Relaxed point defects in AgCO2 (P21/c)

Each is one defect in a periodic cell, named by the atoms that it adds and removes. Nearby atoms may have rearranged, and its site needn't be the most stable one. Unless it was free, the lattice is the bulk crystal's, which may come from another functional.

C in place of one Ag atom (Ag23C25O48, charge -1, atomic moments summing to 1.4 μB), loosely relaxed in r2SCAN:
96
Lattice="-2.1537 -6.3079 9.2061 2.1537 -6.3079 -9.2061 10.0435 -6.3079 -0.0015" pbc="T T T"
O 8.023 -10.451 -8.151
Ag 4.356 -9.553 -6.009
Ag 7.705 -9.35 -6.003
O 9.608 -11.28 -5.709
O 6.372 -11.211 -5.692
O 5.143 -7.493 -5.632
O 1.829 -7.316 -5.603
C 9.049 -13.336 -4.585
C 6.447 -11.854 -4.611
C 9.713 -11.937 -4.643
C 5.739 -7.096 -4.587
C 2.449 -6.964 -4.573
C 3.127 -5.563 -4.6
O 10.315 -11.557 -3.597
O 7.015 -11.466 -3.551
O 9.152 -13.98 -3.506
O 3.607 -11.608 -3.512
O 5.845 -7.732 -3.508
O 2.579 -7.63 -3.502
O 3.738 -5.201 -3.548
Ag 1.146 -3.238 -3.401
Ag 4.489 -9.58 -3.158
Ag 1.177 -9.388 -3.164
Ag 7.916 -9.42 -3.153
Ag 6.657 -12.706 -1.401
Ag 9.663 -12.517 -1.369
Ag 3.499 -6.451 -1.443
Ag 6.49 -6.225 -1.378
Ag 3 -12.587 -1.331
O 0.654 -2.583 -1.233
O 7.432 -14.766 -1.053
O 2.055 -10.416 -1.119
O 5.19 -4.386 -1.07
O 5.252 -10.971 -1.031
O 8.408 -10.698 -1.023
O 4.315 -8.464 -1.045
O 0.568 -8.191 -0.989
O 7.409 -8.225 -1.016
O 1.855 -5.038 -0.98
C 1.353 -2.891 -0.256
C 8.702 -16.557 -0.074
C 8.017 -15.174 -0.012
C 4.71 -14.917 0.028
C 5.391 -10.301 0.025
C 8.567 -10.025 0.032
C 2.037 -9.806 -0.02
C 4.811 -8.875 0.036
C 1.222 -8.5 0.047
C 1.977 -4.208 -0.03
C 5.293 -3.737 0.008
C 7.961 -8.609 0.056
C 1.596 -13.259 0.356
O 1.721 -1.949 0.655
O 9.345 -16.95 0.921
O 2.659 -10.147 1.024
O 8.093 -14.548 1.082
O 4.761 -14.281 1.11
O 5.987 -10.672 1.077
O 9.174 -10.4 1.073
O 4.876 -8.231 1.118
O 8.033 -7.974 1.135
O 1.282 -7.843 1.122
O 2.627 -4.404 1.051
Ag 6.856 -12.689 1.427
Ag 3.654 -6.371 1.375
Ag 6.741 -6.172 1.418
Ag -0.193 -6.168 1.475
Ag 3.015 -12.332 1.633
Ag 8.991 -15.869 3.007
Ag 5.481 -9.495 3.206
Ag 2.091 -9.317 3.214
Ag 8.803 -9.309 3.243
O 4.155 -11.363 3.465
O 0.885 -11.206 3.544
O 7.549 -11.197 3.601
O -0.431 -7.401 3.601
O 6.288 -7.413 3.584
O 3.016 -7.314 3.586
O 0.803 -4.994 3.562
O 6.391 -13.632 3.654
C 4.233 -11.996 4.557
C 0.198 -7.05 4.638
C 3.634 -6.951 4.627
C 0.87 -5.657 4.631
C 6.989 -13.257 4.705
C 7.651 -11.855 4.676
O 4.806 -11.579 5.596
O 8.245 -11.482 5.723
O 0.325 -7.742 5.687
O 3.754 -7.62 5.686
O 7.089 -13.905 5.777
Ag 5.727 -9.552 6.007
Ag 2.425 -9.444 6.02
O 6.422 -10.898 8.041
Ag 8.04 -12.551 8.121
O 2.095 -8.194 8.13

C in place of one Ag atom (Ag23C25O48, charge -2, atomic moments summing to 0.7 μB), loosely relaxed in r2SCAN:
96
Lattice="-2.1537 -6.3079 9.2061 2.1537 -6.3079 -9.2061 10.0435 -6.3079 -0.0015" pbc="T T T"
O 7.963 -10.469 -8.183
Ag 4.371 -9.55 -6.049
Ag 7.662 -9.328 -6.042
O 9.572 -11.281 -5.711
O 6.375 -11.21 -5.691
O 5.121 -7.487 -5.602
O 1.799 -7.301 -5.6
C 9.7 -11.952 -4.655
C 9.043 -13.351 -4.596
C 6.458 -11.856 -4.615
C 5.735 -7.097 -4.571
C 2.437 -6.957 -4.578
C 3.108 -5.553 -4.605
O 10.319 -11.583 -3.618
O 7.037 -11.473 -3.559
O 3.755 -5.207 -3.568
O 9.166 -14.001 -3.524
O 3.598 -11.622 -3.497
O 5.867 -7.739 -3.496
O 2.587 -7.635 -3.517
Ag 1.129 -3.254 -3.362
Ag 4.49 -9.589 -3.183
Ag 1.167 -9.399 -3.163
Ag 7.939 -9.412 -3.181
Ag 3.498 -6.448 -1.46
Ag 6.668 -12.715 -1.43
Ag 9.658 -12.501 -1.36
Ag 6.458 -6.212 -1.386
Ag 2.84 -12.647 -1.322
O 0.905 -2.564 -1.272
O 7.452 -14.772 -1.075
O 4.424 -14.39 -1.123
O 5.326 -10.939 -1.075
O 8.474 -10.63 -1.059
O 2.098 -10.356 -1.141
O 4.347 -8.454 -1.067
O 5.137 -4.377 -1.107
O 0.506 -8.201 -0.977
O 7.435 -8.183 -1.03
O 1.816 -5.151 -0.89
C 1.504 -2.952 -0.235
C 8.66 -16.552 -0.026
C 8.001 -15.166 -0.012
C 4.767 -14.884 -0.009
C 5.424 -10.288 -0.007
C 8.614 -9.969 0.007
C 2.049 -9.761 -0.034
C 4.831 -8.875 0.014
C 7.967 -8.577 0.049
C 1.985 -4.277 0.033
C 5.243 -3.731 -0.024
C 1.167 -8.503 0.057
C 1.65 -13.344 0.449
O 1.821 -2.046 0.717
O 9.258 -16.927 1.005
O 2.69 -10.077 1.006
O 8.061 -14.523 1.073
O 4.854 -14.273 1.092
O 5.995 -10.664 1.059
O 9.202 -10.353 1.054
O 4.882 -8.243 1.106
O 1.196 -7.859 1.142
O 7.958 -7.984 1.156
O 2.564 -4.54 1.161
Ag 3.647 -6.434 1.349
Ag 6.862 -12.664 1.392
Ag 6.684 -6.17 1.414
Ag -0.197 -6.122 1.48
Ag 3.12 -12.325 1.581
Ag 8.911 -15.821 3.059
Ag 5.479 -9.511 3.196
Ag 2.082 -9.324 3.197
Ag 8.804 -9.304 3.232
O 4.143 -11.362 3.479
O 6.363 -13.611 3.611
O 0.826 -11.175 3.558
O 7.521 -11.184 3.553
O -0.461 -7.376 3.599
O 6.265 -7.423 3.58
O 2.994 -7.302 3.591
O 0.758 -4.96 3.594
C 4.227 -11.997 4.569
C 7.645 -11.846 4.628
C 0.198 -7.048 4.627
C 3.65 -6.957 4.615
C 0.85 -5.648 4.644
C 6.988 -13.253 4.656
O 4.81 -11.58 5.605
O 0.368 -7.771 5.645
O 7.111 -13.918 5.711
O 8.246 -11.479 5.667
O 3.812 -7.647 5.652
Ag 5.754 -9.577 6.009
Ag 2.384 -9.416 6.015
O 6.419 -10.925 8.104
Ag 7.887 -12.627 8.585

C in place of one O atom (Ag24C25O47, charge -2), loosely relaxed in r2SCAN:
96
Lattice="-2.1537 -6.3079 9.2061 2.1537 -6.3079 -9.2061 10.0435 -6.3079 -0.0015" pbc="T T T"
O 7.928 -10.394 -8.132
Ag 2.72 -6.304 -7.488
Ag 4.422 -9.407 -6.067
Ag 7.537 -9.449 -5.961
O 6.28 -11.35 -5.726
O 9.518 -11.118 -5.628
O 5.34 -7.411 -5.603
O 1.671 -7.45 -5.515
C 9.07 -13.23 -4.567
C 6.377 -11.986 -4.641
C 9.657 -11.8 -4.581
C 3.118 -5.735 -4.647
C 2.407 -7.071 -4.539
C 5.846 -6.975 -4.535
O 6.934 -11.564 -3.588
O 3.699 -11.448 -3.602
O 3.819 -5.435 -3.556
O 9.146 -13.875 -3.485
O 10.234 -11.429 -3.52
O 2.516 -7.759 -3.468
O 9.211 -7.74 -3.488
O 5.909 -7.604 -3.437
Ag 1.435 -3.241 -3.338
Ag 1.049 -9.482 -3.176
Ag 4.617 -9.455 -3.243
Ag 7.739 -9.48 -3.141
Ag 3.429 -6.419 -1.518
Ag 6.666 -12.735 -1.429
Ag 3.034 -12.533 -1.357
Ag 9.762 -12.534 -1.377
Ag 6.433 -6.22 -1.37
O 5.328 -10.931 -1.103
O 8.513 -10.669 -1.084
O 1.875 -10.627 -1.116
O 1.888 -4.696 -1.124
O 5.241 -4.313 -1.091
O 0.82 -2.191 -1.078
O 7.473 -14.756 -1.024
O 4.237 -8.472 -1.035
O 0.615 -8.251 -1.044
O 7.395 -8.23 -0.998
C 8.602 -16.653 -0.117
C 2.046 -9.925 -0.073
C 2.021 -4.015 -0.074
C 8.074 -15.21 -0.007
C 4.604 -14.892 0.01
C 5.443 -10.283 -0.028
C 8.609 -10.035 0.002
C 4.817 -8.868 0.012
C 1.314 -8.558 -0.035
C 5.259 -3.68 0
C 1.35 -2.62 -0.015
C 7.981 -8.62 0.056
O 2.751 -10.228 0.917
O 8.797 -17.267 0.955
O 6.039 -10.673 1.015
O 9.176 -10.448 1.049
O 1.454 -7.865 1.007
O 2.67 -4.352 0.96
O 8.233 -14.615 1.094
O 4.737 -14.207 1.057
O 4.934 -8.214 1.084
O 8.076 -7.984 1.132
O 1.377 -2.016 1.087
Ag 3.62 -6.375 1.333
Ag 6.958 -12.731 1.408
Ag 3.298 -12.403 1.486
Ag -0.073 -6.212 1.454
Ag 6.73 -6.122 1.471
Ag -0.663 -9.747 3.04
Ag 5.613 -9.432 3.162
Ag 8.689 -9.43 3.248
Ag 2.075 -9.558 3.316
C 0.894 -11.288 3.405
O 7.548 -11.372 3.489
O 4.323 -11.283 3.506
O 3.109 -7.543 3.531
O 0.88 -4.882 3.47
O 6.39 -13.787 3.586
O -0.368 -7.297 3.594
O 6.37 -7.335 3.577
C 6.983 -13.41 4.638
C 7.635 -12.005 4.581
C 4.348 -11.894 4.608
C 3.629 -7.11 4.602
C 0.238 -6.895 4.621
C 0.95 -5.521 4.555
O 8.196 -11.594 5.629
O 4.913 -11.486 5.664
O 3.708 -7.728 5.694
O 0.312 -7.503 5.726
Ag 5.843 -9.48 5.967
Ag 2.179 -9.546 6.051
Ag 7.882 -12.735 7.898
O 6.621 -10.831 7.93
O 1.825 -8.239 8.172

C in place of one O atom (Ag24C25O47, charge -1, atomic moments summing to 0.7 μB), loosely relaxed in r2SCAN:
96
Lattice="-2.1537 -6.3079 9.2061 2.1537 -6.3079 -9.2061 10.0435 -6.3079 -0.0015" pbc="T T T"
O 7.979 -10.421 -8.159
Ag 2.648 -6.242 -7.529
Ag 7.538 -9.455 -5.974
Ag 4.414 -9.429 -6.037
O 6.289 -11.359 -5.72
O 9.549 -11.122 -5.636
O 5.294 -7.391 -5.639
O 1.711 -7.421 -5.55
C 9.07 -13.229 -4.573
C 6.377 -11.996 -4.635
C 9.667 -11.8 -4.583
C 5.813 -6.969 -4.57
C 3.072 -5.702 -4.594
C 2.374 -7.038 -4.527
O 6.933 -11.583 -3.58
O 3.674 -11.474 -3.601
O 9.142 -13.876 -3.491
O 10.237 -11.428 -3.517
O 2.458 -7.721 -3.46
O 9.208 -7.741 -3.496
O 5.872 -7.601 -3.476
O 3.794 -5.38 -3.533
Ag 1.054 -9.491 -3.194
Ag 4.616 -9.477 -3.227
Ag 7.743 -9.491 -3.153
Ag 1.355 -3.215 -3.249
Ag 3.371 -6.405 -1.47
Ag 6.667 -12.736 -1.421
Ag 3.096 -12.556 -1.393
Ag 9.787 -12.554 -1.376
Ag 6.442 -6.246 -1.385
O 5.324 -10.92 -1.11
O 1.878 -10.673 -1.13
O 8.545 -10.676 -1.086
O 1.909 -4.625 -1.096
O 5.242 -4.353 -1.107
O 7.476 -14.768 -1.021
O 4.198 -8.47 -1.034
O 0.653 -8.273 -1.043
O 7.397 -8.248 -1.009
O 0.82 -2.143 -1.03
C 8.675 -16.629 -0.107
C 2.02 -9.994 -0.074
C 8.076 -15.206 0.001
C 4.623 -14.931 0.005
C 5.431 -10.273 -0.034
C 8.641 -10.035 -0.005
C 4.783 -8.865 0.011
C 1.314 -8.612 -0.021
C 7.997 -8.624 0.041
C 2.033 -3.966 -0.031
C 5.284 -3.717 -0.019
C 1.381 -2.555 0.023
O 2.68 -10.338 0.941
O 9.015 -17.177 0.97
O 6.03 -10.661 1.009
O 9.219 -10.437 1.042
O 1.434 -7.945 1.039
O 2.663 -4.335 1.002
O 8.216 -14.607 1.1
O 4.751 -14.254 1.058
O 4.884 -8.216 1.087
O 8.098 -7.975 1.111
O 1.468 -1.929 1.111
Ag 6.959 -12.715 1.404
Ag 3.391 -12.436 1.443
Ag 3.602 -6.359 1.354
Ag -0.035 -6.215 1.437
Ag 6.758 -6.135 1.449
Ag -0.72 -9.646 3.129
Ag 2.055 -9.531 3.237
Ag 5.635 -9.436 3.154
Ag 8.711 -9.418 3.222
O 7.548 -11.368 3.49
C 0.824 -11.231 3.492
O 4.272 -11.246 3.5
O 3.087 -7.532 3.531
O 0.863 -4.906 3.471
O 6.372 -13.782 3.584
O -0.361 -7.336 3.582
O 6.375 -7.332 3.569
C 6.973 -13.408 4.631
C 7.635 -12.004 4.579
C 4.32 -11.881 4.588
C 3.603 -7.111 4.606
C 0.243 -6.939 4.613
C 0.932 -5.549 4.554
O 8.207 -11.599 5.626
O 4.9 -11.492 5.642
O 3.649 -7.733 5.7
O 0.339 -7.564 5.707
Ag 2.242 -9.558 6.003
Ag 5.835 -9.486 5.963
Ag 7.855 -12.734 7.859
O 6.617 -10.833 7.947
O 1.842 -8.276 8.169

O in place of one Ag atom (Ag23C24O49, charge +1), loosely relaxed in r2SCAN:
96
Lattice="-2.1537 -6.3079 9.2061 2.1537 -6.3079 -9.2061 10.0435 -6.3079 -0.0015" pbc="T T T"
O 11.336 -12.052 -8.508
O 8.188 -10.622 -8.143
O 3.705 -8.1 -8.1
Ag 4.146 -9.466 -6.011
Ag 7.788 -9.371 -5.997
O 9.673 -11.326 -5.704
O 6.378 -11.165 -5.717
O 5.161 -7.501 -5.603
O 1.875 -7.278 -5.604
C 9.074 -13.38 -4.616
C 9.747 -11.985 -4.63
C 6.467 -11.806 -4.636
C 5.758 -7.108 -4.564
C 2.442 -6.888 -4.561
C 3.101 -5.477 -4.59
O 3.61 -11.597 -3.563
O 10.307 -11.604 -3.567
O 7.064 -11.43 -3.587
O 3.782 -5.172 -3.559
O 9.14 -14.04 -3.545
O 5.859 -7.746 -3.478
O 2.54 -7.536 -3.466
Ag 4.451 -9.531 -3.211
Ag 1.385 -9.419 -3.234
Ag 8.061 -9.432 -3.186
Ag 1.094 -3.245 -3.084
Ag 3.287 -12.727 -1.393
Ag 9.988 -12.737 -1.423
Ag 6.504 -12.551 -1.384
Ag 6.576 -6.427 -1.423
Ag 3.234 -6.33 -1.42
O 7.445 -14.504 -1.057
O 1.906 -10.926 -1.065
O 8.708 -10.877 -1.093
O 5.244 -10.748 -1.14
O 5.332 -4.558 -1.063
O 1.933 -4.503 -1.105
O 0.797 -8.469 -1.039
O 4.075 -8.353 -1.043
O 7.571 -8.423 -1.004
O 0.829 -2.052 -1.015
C 8.564 -16.385 -0.262
C 8.03 -14.968 -0.043
C 2.01 -10.262 0.002
C 8.771 -10.252 -0.001
C 5.312 -10.135 -0.04
C 1.347 -8.86 0.032
C 4.654 -8.737 0.013
C 2.019 -3.87 -0.018
C 5.433 -3.924 0.021
C 4.771 -15.129 0.073
C 8.071 -8.874 0.064
C 1.414 -2.438 0.054
O 9.094 -16.932 0.831
O 2.623 -10.607 1.048
O 5.887 -10.539 1.006
O 2.58 -4.273 1.039
O 4.859 -14.476 1.147
O 8.177 -14.436 1.086
O 9.347 -10.632 1.056
O 1.395 -8.219 1.115
O 4.745 -8.09 1.091
O 8.04 -8.315 1.191
Ag 3.339 -12.713 1.438
Ag 0.184 -6.346 1.406
Ag 7.071 -6.339 1.412
Ag 3.503 -6.24 1.384
Ag 6.821 -12.556 1.473
Ag 5.362 -9.465 3.139
Ag 2.276 -9.397 3.194
Ag 8.997 -9.327 3.197
Ag 8.752 -15.788 3.306
O 4.181 -11.4 3.461
O 7.624 -11.152 3.536
O 6.332 -7.432 3.528
O 0.849 -5.085 3.487
O 0.786 -11.074 3.596
O -0.353 -7.482 3.593
O 3.109 -7.322 3.559
O 6.498 -13.617 3.655
C 4.25 -12.009 4.563
C 7.692 -11.772 4.631
C 0.247 -7.108 4.642
C 3.65 -6.906 4.621
C 0.909 -5.704 4.585
C 7.039 -13.176 4.703
O 4.801 -11.58 5.614
O 8.262 -11.383 5.69
O 0.337 -7.751 5.722
O 3.704 -7.531 5.716
O 7.098 -13.79 5.812
Ag 5.533 -9.469 5.884
Ag 2.507 -9.452 6.016
Ag 7.739 -12.686 7.851
O 6.298 -10.657 7.871
O 2.032 -8.444 8.225

O in place of one Ag atom (Ag23C24O49, charge -1), loosely relaxed in r2SCAN:
96
Lattice="-2.1537 -6.3079 9.2061 2.1537 -6.3079 -9.2061 10.0435 -6.3079 -0.0015" pbc="T T T"
O 3.365 -6.846 -8.449
O 8.053 -10.521 -8.166
Ag 4.265 -9.461 -5.964
Ag 7.72 -9.395 -6.01
O 9.601 -11.277 -5.7
O 6.334 -11.218 -5.692
O 5.172 -7.463 -5.633
O 1.778 -7.317 -5.565
O 2.948 -4.878 -5.625
C 9.057 -13.33 -4.574
C 6.422 -11.863 -4.613
C 9.716 -11.929 -4.631
C 5.755 -7.073 -4.584
C 3.096 -5.565 -4.589
C 2.413 -6.965 -4.547
O 3.634 -11.575 -3.571
O 7.009 -11.479 -3.562
O 10.315 -11.541 -3.586
O 3.767 -5.232 -3.56
O 9.155 -13.97 -3.492
O 5.853 -7.715 -3.503
O 2.559 -7.628 -3.472
Ag 1.151 -3.22 -3.347
Ag 1.235 -9.451 -3.163
Ag 4.479 -9.526 -3.154
Ag 7.914 -9.442 -3.178
Ag 6.566 -12.656 -1.39
Ag 3.098 -12.635 -1.387
Ag 9.79 -12.618 -1.404
Ag 3.406 -6.375 -1.438
Ag 6.594 -6.281 -1.413
O 0.775 -2.26 -1.185
O 5.296 -10.83 -1.074
O 8.559 -10.751 -1.069
O 1.954 -10.667 -1.1
O 1.898 -4.724 -1.096
O 5.251 -4.455 -1.099
O 7.379 -14.671 -1.044
O 4.181 -8.407 -1.018
O 0.691 -8.299 -1.006
O 7.447 -8.32 -1.016
C 1.36 -2.649 -0.171
C 8.662 -16.464 -0.078
C 1.977 -4.03 -0.051
C 7.986 -15.073 -0.01
C 4.656 -15.039 0.034
C 5.386 -10.191 0.008
C 8.66 -10.106 0.009
C 2.017 -10.026 -0.016
C 4.735 -8.794 0.047
C 1.291 -8.659 0.046
C 5.322 -3.82 -0.012
C 8.002 -8.708 0.053
O 9.282 -16.884 0.92
O 1.562 -1.926 0.902
O 2.65 -10.365 1.017
O 2.57 -4.317 1.029
O 4.766 -14.388 1.107
O 8.082 -14.446 1.081
O 5.975 -10.571 1.059
O 9.255 -10.483 1.057
O 4.804 -8.151 1.128
O 8.046 -8.088 1.141
O 1.354 -8.008 1.126
Ag 6.824 -12.602 1.448
Ag 3.453 -12.506 1.426
Ag 3.533 -6.306 1.412
Ag -0.041 -6.246 1.439
Ag 6.859 -6.204 1.417
Ag 8.952 -15.849 3.028
Ag 5.441 -9.453 3.206
Ag 2.144 -9.401 3.187
Ag 8.837 -9.331 3.23
O 4.161 -11.323 3.494
O 0.823 -4.997 3.498
O 6.4 -13.651 3.614
O 7.553 -11.214 3.551
O -0.384 -7.41 3.571
O 3.029 -7.353 3.587
O 6.303 -7.41 3.591
C 4.253 -11.972 4.572
C 7.657 -11.866 4.629
C 0.231 -7.042 4.609
C 3.608 -6.961 4.638
C 0.899 -5.642 4.58
C 6.992 -13.269 4.666
O 4.838 -11.578 5.618
O 7.083 -13.915 5.741
O 8.257 -11.497 5.674
O 0.341 -7.711 5.674
O 3.693 -7.599 5.722
Ag 2.437 -9.478 6.014
Ag 5.707 -9.528 6.034
Ag 7.86 -12.576 8.038
O 6.393 -10.78 8.025
O 1.9 -8.36 8.193

O in place of one Ag atom (Ag23C24O49, charge -3), loosely relaxed in r2SCAN:
96
Lattice="-2.1537 -6.3079 9.2061 2.1537 -6.3079 -9.2061 10.0435 -6.3079 -0.0015" pbc="T T T"
O 7.802 -10.578 -8.129
Ag 4.056 -9.544 -5.956
Ag 7.738 -9.335 -6.045
O 6.28 -11.116 -5.656
O 9.441 -11.38 -5.59
O 4.995 -7.532 -5.609
O 1.81 -7.177 -5.597
C 6.443 -11.801 -4.614
C 5.684 -7.212 -4.597
C 2.422 -6.821 -4.567
C 3.093 -5.416 -4.576
C 9.027 -13.479 -4.52
C 9.63 -12.053 -4.546
O 3.721 -11.787 -3.684
O 7.081 -11.445 -3.582
O 5.851 -7.912 -3.567
O 3.838 -5.148 -3.58
O 9.142 -14.145 -3.459
O 10.264 -11.669 -3.523
O 2.566 -7.498 -3.503
Ag 1.407 -9.447 -3.227
Ag 7.983 -9.397 -3.2
Ag 0.98 -3.249 -3.165
Ag 4.327 -9.649 -3.06
Ag 9.84 -12.74 -1.369
Ag 6.642 -12.618 -1.387
O 2.46 -10.551 -1.357
Ag 6.501 -6.353 -1.363
Ag 3.317 -6.348 -1.414
Ag 3.296 -12.555 -1.267
O 7.407 -14.683 -1.063
O 8.705 -10.773 -1.109
O 5.511 -10.717 -1.116
O 0.764 -8.4 -1.08
O 1.936 -4.57 -1.143
O 5.222 -4.405 -1.122
O 4.339 -8.276 -1.021
O 7.579 -8.317 -1.03
O 0.78 -2.117 -1.018
C 2.09 -10.197 -0.063
C 8.35 -16.625 -0.003
C 7.93 -15.133 0
C 4.647 -14.973 0.025
C 8.75 -10.15 -0.012
C 5.465 -10.128 0.002
C 1.385 -8.797 -0.042
C 8.105 -8.739 0.04
C 1.992 -3.95 -0.045
C 5.216 -3.804 -0.011
C 1.344 -2.546 0.036
C 4.781 -8.76 0.067
O 1.118 -11.024 0.445
O 3.204 -10.201 0.777
O 1.38 -8.137 1.049
O 2.547 -4.367 1.011
O 8.49 -17.166 1.112
O 8.056 -14.488 1.077
O 4.772 -14.315 1.082
O 9.271 -10.58 1.055
O 6.024 -10.548 1.061
O 8.118 -8.145 1.143
O 1.425 -1.949 1.132
O 4.88 -8.107 1.159
Ag 6.844 -12.586 1.412
Ag 0.025 -6.38 1.401
Ag 3.532 -6.327 1.384
Ag 2.619 -12.448 1.543
Ag 6.758 -6.306 1.472
Ag 2.42 -9.509 2.88
Ag 8.725 -15.934 3.154
Ag 5.359 -9.574 3.199
Ag 8.947 -9.281 3.179
O 4.155 -11.502 3.479
O 7.58 -11.14 3.543
O -0.456 -7.561 3.548
O 0.748 -5.158 3.459
O 6.451 -13.607 3.609
O 6.284 -7.55 3.636
O 3.095 -7.326 3.573
O 0.739 -10.97 3.652
C 0.914 -5.839 4.515
C 4.217 -12.132 4.565
C 7.716 -11.815 4.601
C 0.243 -7.238 4.553
C 3.673 -6.918 4.613
C 7.051 -13.217 4.652
O 4.794 -11.74 5.618
O 8.355 -11.463 5.627
O 0.412 -7.934 5.585
O 7.156 -13.853 5.73
O 3.796 -7.568 5.69
Ag 2.569 -9.425 5.884
Ag 5.647 -9.672 6.027
O 6.274 -10.883 8.068
Ag -1.808 -6.131 8.07
O 1.939 -8.274 8.157

O in place of one Ag atom (Ag23C24O49, charge -2, atomic moments summing to 0.9 μB), loosely relaxed in r2SCAN:
96
Lattice="-2.1537 -6.3079 9.2061 2.1537 -6.3079 -9.2061 10.0435 -6.3079 -0.0015" pbc="T T T"
O 7.827 -10.569 -8.119
Ag 4.077 -9.547 -5.974
Ag 7.751 -9.307 -6.044
O 6.304 -11.092 -5.668
O 9.47 -11.381 -5.597
O 5.014 -7.52 -5.603
O 1.843 -7.177 -5.603
C 9.645 -12.054 -4.551
C 6.464 -11.773 -4.622
C 5.69 -7.187 -4.586
C 2.444 -6.815 -4.569
C 3.111 -5.407 -4.592
C 9.035 -13.48 -4.526
O 3.698 -11.757 -3.678
O 7.1 -11.417 -3.588
O 3.823 -5.118 -3.58
O 9.153 -14.144 -3.463
O 10.268 -11.673 -3.52
O 5.854 -7.879 -3.547
O 2.58 -7.48 -3.494
Ag 1.456 -9.413 -3.233
Ag 8.031 -9.379 -3.196
Ag 4.357 -9.638 -3.104
Ag 0.989 -3.257 -3.14
Ag 9.881 -12.76 -1.371
Ag 6.697 -12.604 -1.415
O 2.434 -10.572 -1.351
Ag 3.322 -6.335 -1.436
Ag 6.504 -6.343 -1.361
Ag 3.248 -12.608 -1.315
O 7.408 -14.683 -1.064
O 8.713 -10.778 -1.116
O 5.469 -10.748 -1.128
O 1.927 -4.549 -1.149
O 5.244 -4.412 -1.109
O 0.7 -8.497 -1.045
O 4.301 -8.313 -1.035
O 7.571 -8.329 -1.033
O 0.792 -2.081 -0.975
C 2.012 -10.316 -0.078
C 8.382 -16.6 0.003
C 7.933 -15.121 0.001
C 4.661 -14.973 0.034
C 5.454 -10.154 -0.017
C 8.765 -10.154 -0.02
C 1.281 -8.922 0.001
C 4.779 -8.766 0.04
C 8.101 -8.748 0.038
C 2 -3.94 -0.046
C 5.237 -3.803 -0.002
C 1.377 -2.522 0.058
O 1.105 -11.306 0.319
O 3.014 -10.384 0.878
O 6 -10.558 1.048
O 9.304 -10.576 1.041
O 2.558 -4.366 1.004
O 8.547 -17.136 1.112
O 8.057 -14.473 1.077
O 4.785 -14.307 1.085
O 1.296 -8.288 1.1
O 4.816 -8.152 1.146
O 8.105 -8.157 1.142
O 1.497 -1.934 1.159
Ag 6.847 -12.587 1.408
Ag 0.049 -6.393 1.392
Ag 3.556 -6.305 1.368
Ag 6.787 -6.284 1.47
Ag 2.521 -12.498 1.596
Ag 2.425 -9.424 3.002
Ag 8.696 -15.912 3.18
Ag 5.363 -9.57 3.208
Ag 9.003 -9.268 3.164
O 0.761 -5.163 3.443
O 4.129 -11.469 3.483
O 7.584 -11.12 3.516
O 6.465 -13.586 3.639
O 0.785 -10.99 3.604
O -0.451 -7.554 3.559
O 6.292 -7.542 3.626
O 3.126 -7.291 3.56
C 0.905 -5.822 4.513
C 4.209 -12.099 4.569
C 7.717 -11.77 4.586
C 0.226 -7.219 4.574
C 3.691 -6.889 4.612
C 7.056 -13.171 4.675
O 4.794 -11.711 5.619
O 8.358 -11.4 5.61
O 0.371 -7.891 5.628
O 3.796 -7.537 5.69
O 7.159 -13.782 5.773
Ag 2.564 -9.398 5.933
Ag 5.621 -9.651 6.042
Ag 8.107 -12.44 7.852
O 6.323 -10.86 8.072
O 1.943 -8.289 8.163
